Relaxed structures from a DFT study of gaseous InF3(SMe2); name: (dimethyl sulfide)trifluoroindium

They can include metastable forms and fragments. An ion may have rearranged or come apart. Learned potentials proposed many of the starting structures.

The neutral form of InF3(SMe2) (2 C, 3 F, 6 H, 1 In and 1 S atoms, singlet), relaxed in ωB97X-D3(BJ):
13
pbc="F F F"
In -1.408 0.67 1.256
F -0.412 2.181 0.485
F -3.095 0.283 0.355
F -1.21 0.417 3.174
C -0.307 -0.48 -1.564
S 0.047 -1.076 0.099
C 1.653 -0.325 0.408
H -0.177 0.61 -1.605
H -1.354 -0.736 -1.777
H 0.357 -0.984 -2.278
H 2.396 -0.775 -0.265
H 1.918 -0.549 1.45
H 1.592 0.762 0.262

The cation of InF3(SMe2) (2 C, 3 F, 6 H, 1 In and 1 S atoms, charge +1, doublet), relaxed in ωB97X-D3(BJ):
13
pbc="F F F"
In -2.053 1.062 1.905
F -0.173 0.967 1.334
F -2.76 -0.164 0.605
F -2.682 2.118 3.338
C -0.319 -0.294 -1.524
S 0.314 -1.14 -0.106
C 2.001 -0.614 -0.045
H -0.044 0.769 -1.465
H -1.409 -0.429 -1.526
H 0.13 -0.749 -2.424
H 2.492 -0.871 -0.997
H 2.486 -1.131 0.794
H 2.019 0.476 0.112

The anion of InF3(SMe2) (2 C, 3 F, 6 H, 1 In and 1 S atoms, charge -1, doublet), relaxed in ωB97X-D3(BJ):
13
pbc="F F F"
In -1.773 0.389 1.538
F -0.845 1.957 0.566
F -2.887 -0.686 0.168
F -0.456 -0.424 2.905
C -0.253 -0.253 -1.602
S 0.145 -1.018 -0.028
C 1.581 -0.056 0.451
H -0.364 0.83 -1.451
H -1.225 -0.666 -1.902
H 0.511 -0.476 -2.363
H 2.443 -0.265 -0.202
H 1.807 -0.344 1.487
H 1.316 1.011 0.433

The neutral form of InF2(SMe2) (2 C, 2 F, 6 H, 1 In and 1 S atoms, doublet), relaxed in ωB97X-D3(BJ):
12
pbc="F F F"
In 1.047 1.719 -1.226
F 1.217 0.524 -2.803
F -0.895 1.998 -0.846
C -0.062 0.287 1.696
S 1.001 -0.374 0.401
C -0.216 -1.231 -0.617
H 0.562 0.884 2.361
H -0.497 -0.539 2.259
H -0.835 0.91 1.248
H -1.046 -0.558 -0.83
H -0.556 -2.125 -0.094
H 0.281 -1.495 -1.549

The cation of InF2(SMe2) (2 C, 2 F, 6 H, 1 In and 1 S atoms, charge +1, singlet), relaxed in ωB97X-D3(BJ):
12
pbc="F F F"
In -0.898 -0.95 -1.769
F -0.617 0.19 -3.262
F -2.113 -2.279 -1.163
C -0.229 -0.643 1.507
S 0.757 -0.478 0.001
C 1.025 1.303 -0.156
H 0.431 -0.437 2.349
H -1.073 0.045 1.503
H -0.576 -1.675 1.555
H 1.729 1.591 0.625
H 1.471 1.478 -1.135
H 0.092 1.854 -0.055

The anion of InF2(SMe2) (2 C, 2 F, 6 H, 1 In and 1 S atoms, charge -1, singlet), relaxed in ωB97X-D3(BJ):
12
pbc="F F F"
In 1.092 2.027 -1.427
F 1.019 0.464 -2.825
F -0.934 1.815 -0.818
C -0.067 0.24 1.727
S 1.048 -0.543 0.551
C -0.165 -1.219 -0.592
H 0.545 0.786 2.449
H -0.664 -0.506 2.258
H -0.705 0.939 1.182
H -0.869 -0.427 -0.852
H -0.67 -2.085 -0.154
H 0.371 -1.492 -1.5
